Relaxed structures from a DFT study of cyclo[BBB] adsorbed on Rh(211)

They can include metastable forms and reference structures, such as a clean host or a free molecule. Learned potentials proposed many of the starting structures, and made any amorphous part.

A slab (B3Rh72), relaxed in rev-vdW-DF2 with the first 36 atoms held:
75
Lattice="10.4379 0 0 -2.0876 10.227 0 0 0 22.5" pbc="T T F"
Rh 9.394 0.852 6
Rh 7.307 2.557 6
Rh 5.219 4.261 6
Rh 3.131 5.966 6
Rh 1.044 7.67 6
Rh -1.044 9.375 6
Rh 3.479 0 6.778
Rh 1.392 1.704 6.778
Rh -0.696 3.409 6.778
Rh 7.654 5.114 6.778
Rh 5.567 6.818 6.778
Rh 3.479 8.523 6.778
Rh 5.915 0.852 7.556
Rh 3.827 2.557 7.556
Rh 1.74 4.261 7.556
Rh -0.348 5.966 7.556
Rh 8.002 7.67 7.556
Rh 5.915 9.375 7.556
Rh 0 0 8.334
Rh 8.35 1.704 8.334
Rh 6.263 3.409 8.334
Rh 4.175 5.114 8.334
Rh 2.088 6.818 8.334
Rh 0 8.523 8.334
Rh 2.436 0.852 9.112
Rh 0.348 2.557 9.112
Rh 8.698 4.261 9.112
Rh 6.611 5.966 9.112
Rh 4.523 7.67 9.112
Rh 2.436 9.375 9.112
Rh 6.959 0 9.89
Rh 4.871 1.704 9.89
Rh 2.783 3.409 9.89
Rh 0.696 5.114 9.89
Rh -1.392 6.818 9.89
Rh 6.959 8.523 9.89
Rh 7.32 2.572 10.63
Rh 3.133 5.945 10.638
Rh 1.036 7.661 10.639
Rh -1.065 9.372 10.638
Rh 9.387 0.842 10.653
Rh 5.21 4.252 10.653
Rh 1.384 1.668 11.425
Rh 9.731 3.378 11.406
Rh 7.627 5.096 11.406
Rh 5.533 6.802 11.425
Rh 3.471 8.51 11.395
Rh 1.382 10.216 11.395
Rh 5.959 0.906 12.137
Rh 3.817 2.534 12.187
Rh 1.733 4.238 12.189
Rh -0.367 5.942 12.172
Rh 7.981 7.658 12.189
Rh 5.895 9.36 12.187
Rh 8.36 1.717 13.039
Rh 6.273 3.42 13.039
Rh 4.162 5.081 13.03
Rh 2.067 6.772 12.988
Rh -0.041 8.493 12.987
Rh 8.321 10.207 13.03
Rh 0.345 2.494 13.702
Rh 8.694 4.256 13.709
Rh 6.55 5.95 13.702
Rh 2.55 9.514 13.72
Rh 2.419 0.774 13.871
Rh 4.451 7.638 13.871
Rh 7.012 0.035 14.432
Rh 4.895 1.763 14.432
Rh 2.735 3.346 14.423
Rh 6.907 8.462 14.423
Rh 0.663 5.075 14.474
Rh 9.016 6.778 14.474
B 0.667 7.208 14.698
B 2.356 7.791 14.748
B 0.9 8.98 14.748

A slab (B3Rh72), relaxed in rev-vdW-DF2 with the first 36 atoms held:
75
Lattice="10.4379 0 0 -2.0876 10.227 0 0 0 22.5" pbc="T T F"
Rh 9.394 0.852 6
Rh 7.307 2.557 6
Rh 5.219 4.261 6
Rh 3.131 5.966 6
Rh 1.044 7.67 6
Rh -1.044 9.375 6
Rh 3.479 0 6.778
Rh 1.392 1.704 6.778
Rh -0.696 3.409 6.778
Rh 7.654 5.114 6.778
Rh 5.567 6.818 6.778
Rh 3.479 8.523 6.778
Rh 5.915 0.852 7.556
Rh 3.827 2.557 7.556
Rh 1.74 4.261 7.556
Rh -0.348 5.966 7.556
Rh 8.002 7.67 7.556
Rh 5.915 9.375 7.556
Rh 0 0 8.334
Rh 8.35 1.704 8.334
Rh 6.263 3.409 8.334
Rh 4.175 5.114 8.334
Rh 2.088 6.818 8.334
Rh 0 8.523 8.334
Rh 2.436 0.852 9.112
Rh 0.348 2.557 9.112
Rh 8.698 4.261 9.112
Rh 6.611 5.966 9.112
Rh 4.523 7.67 9.112
Rh 2.436 9.375 9.112
Rh 6.959 0 9.89
Rh 4.871 1.704 9.89
Rh 2.783 3.409 9.89
Rh 0.696 5.114 9.89
Rh -1.392 6.818 9.89
Rh 6.959 8.523 9.89
Rh 7.319 2.572 10.631
Rh 3.132 5.944 10.638
Rh 1.036 7.661 10.64
Rh -1.065 9.372 10.638
Rh 9.386 0.842 10.653
Rh 5.21 4.252 10.653
Rh 1.383 1.668 11.426
Rh 9.73 3.378 11.407
Rh 7.627 5.096 11.407
Rh 5.533 6.802 11.426
Rh 3.471 8.511 11.396
Rh 1.381 10.217 11.396
Rh 5.958 0.905 12.139
Rh 3.817 2.534 12.188
Rh 1.732 4.237 12.19
Rh -0.368 5.942 12.173
Rh 7.981 7.659 12.19
Rh 5.895 9.36 12.188
Rh 8.359 1.717 13.042
Rh 6.273 3.421 13.042
Rh 4.161 5.082 13.032
Rh 2.067 6.773 12.99
Rh -0.04 8.494 12.989
Rh 8.321 10.208 13.032
Rh 0.345 2.495 13.704
Rh 8.694 4.257 13.711
Rh 6.55 5.951 13.704
Rh 2.547 9.514 13.722
Rh 2.418 0.777 13.873
Rh 4.452 7.639 13.874
Rh 7.011 0.035 14.434
Rh 4.895 1.763 14.434
Rh 2.735 3.346 14.426
Rh 6.907 8.463 14.426
Rh 0.663 5.078 14.475
Rh 9.017 6.779 14.475
B 0.668 7.211 14.701
B 2.359 7.792 14.75
B 0.898 8.983 14.75

A slab (B3Rh72), relaxed in rev-vdW-DF2 with the first 36 atoms held:
75
Lattice="10.4379 0 0 -2.0876 10.227 0 0 0 22.5" pbc="T T F"
Rh 9.394 0.852 6
Rh 7.307 2.557 6
Rh 5.219 4.261 6
Rh 3.131 5.966 6
Rh 1.044 7.67 6
Rh -1.044 9.375 6
Rh 3.479 0 6.778
Rh 1.392 1.704 6.778
Rh -0.696 3.409 6.778
Rh 7.654 5.114 6.778
Rh 5.567 6.818 6.778
Rh 3.479 8.523 6.778
Rh 5.915 0.852 7.556
Rh 3.827 2.557 7.556
Rh 1.74 4.261 7.556
Rh -0.348 5.966 7.556
Rh 8.002 7.67 7.556
Rh 5.915 9.375 7.556
Rh 0 0 8.334
Rh 8.35 1.704 8.334
Rh 6.263 3.409 8.334
Rh 4.175 5.114 8.334
Rh 2.088 6.818 8.334
Rh 0 8.523 8.334
Rh 2.436 0.852 9.112
Rh 0.348 2.557 9.112
Rh 8.698 4.261 9.112
Rh 6.611 5.966 9.112
Rh 4.523 7.67 9.112
Rh 2.436 9.375 9.112
Rh 6.959 0 9.89
Rh 4.871 1.704 9.89
Rh 2.783 3.409 9.89
Rh 0.696 5.114 9.89
Rh -1.392 6.818 9.89
Rh 6.959 8.523 9.89
Rh 9.374 0.842 10.63
Rh 7.297 2.542 10.647
Rh 5.222 4.269 10.625
Rh 3.114 5.954 10.654
Rh 1.023 7.662 10.674
Rh -1.059 9.357 10.663
Rh 1.384 1.686 11.392
Rh 9.728 3.378 11.397
Rh 7.641 5.09 11.403
Rh 5.549 6.791 11.406
Rh 3.454 8.498 11.399
Rh 1.362 10.206 11.417
Rh 3.853 2.595 12.14
Rh 5.907 0.847 12.175
Rh 1.73 4.254 12.179
Rh -0.357 5.963 12.191
Rh 7.996 7.648 12.188
Rh 5.898 9.36 12.178
Rh -0.004 0.059 13.002
Rh 8.338 1.671 13.016
Rh 6.254 3.389 13.016
Rh 4.167 5.117 13.027
Rh 2.053 6.821 13.034
Rh -0.016 8.533 13.256
Rh 0.344 2.583 13.736
Rh 8.665 4.155 13.678
Rh 6.577 5.886 13.694
Rh 4.477 7.642 13.691
Rh 2.474 9.357 13.718
Rh 2.537 0.947 13.756
Rh 4.894 1.688 14.421
Rh 2.782 3.428 14.415
Rh 0.65 5.072 14.422
Rh 4.847 10.189 14.428
Rh 8.974 6.608 14.483
Rh 6.861 8.428 14.51
B -0.76 10.016 14.739
B -1.479 8.515 14.962
B 7.988 9.96 15.018

A slab (B3Rh72), relaxed in rev-vdW-DF2 with the first 36 atoms held:
75
Lattice="10.4379 0 0 -2.0876 10.227 0 0 0 22.5" pbc="T T F"
Rh 9.394 0.852 6
Rh 7.307 2.557 6
Rh 5.219 4.261 6
Rh 3.131 5.966 6
Rh 1.044 7.67 6
Rh -1.044 9.375 6
Rh 3.479 0 6.778
Rh 1.392 1.704 6.778
Rh -0.696 3.409 6.778
Rh 7.654 5.114 6.778
Rh 5.567 6.818 6.778
Rh 3.479 8.523 6.778
Rh 5.915 0.852 7.556
Rh 3.827 2.557 7.556
Rh 1.74 4.261 7.556
Rh -0.348 5.966 7.556
Rh 8.002 7.67 7.556
Rh 5.915 9.375 7.556
Rh 0 0 8.334
Rh 8.35 1.704 8.334
Rh 6.263 3.409 8.334
Rh 4.175 5.114 8.334
Rh 2.088 6.818 8.334
Rh 0 8.523 8.334
Rh 2.436 0.852 9.112
Rh 0.348 2.557 9.112
Rh 8.698 4.261 9.112
Rh 6.611 5.966 9.112
Rh 4.523 7.67 9.112
Rh 2.436 9.375 9.112
Rh 6.959 0 9.89
Rh 4.871 1.704 9.89
Rh 2.783 3.409 9.89
Rh 0.696 5.114 9.89
Rh -1.392 6.818 9.89
Rh 6.959 8.523 9.89
Rh 7.304 2.554 10.637
Rh 3.123 5.944 10.637
Rh 1.041 7.666 10.637
Rh -1.064 9.362 10.637
Rh 9.379 0.836 10.651
Rh 5.207 4.244 10.651
Rh 1.374 1.682 11.402
Rh 9.722 3.374 11.411
Rh 7.625 5.087 11.411
Rh 5.548 6.796 11.402
Rh 3.46 8.513 11.414
Rh 1.386 10.206 11.414
Rh -0.403 5.898 12.11
Rh 5.927 0.868 12.164
Rh 3.832 2.555 12.182
Rh 1.733 4.26 12.211
Rh 8.003 7.664 12.211
Rh 5.913 9.379 12.182
Rh 10.428 0 13.025
Rh 8.348 1.705 13.045
Rh 6.264 3.407 13.045
Rh 4.177 5.104 13.025
Rh 2.2 6.812 13.037
Rh -0.028 8.631 13.037
Rh 2.434 0.905 13.732
Rh 0.322 2.516 13.693
Rh 8.664 4.22 13.726
Rh 6.576 5.932 13.692
Rh 4.575 7.68 13.732
B 0.296 6.754 13.786
Rh 2.447 9.388 13.839
Rh 4.847 1.685 14.422
Rh 2.76 3.383 14.435
Rh 6.938 8.494 14.435
Rh 4.857 10.199 14.422
Rh 0.695 4.974 14.69
Rh 8.909 6.789 14.69
B 1.315 8.004 14.761
B 0.361 6.835 15.552
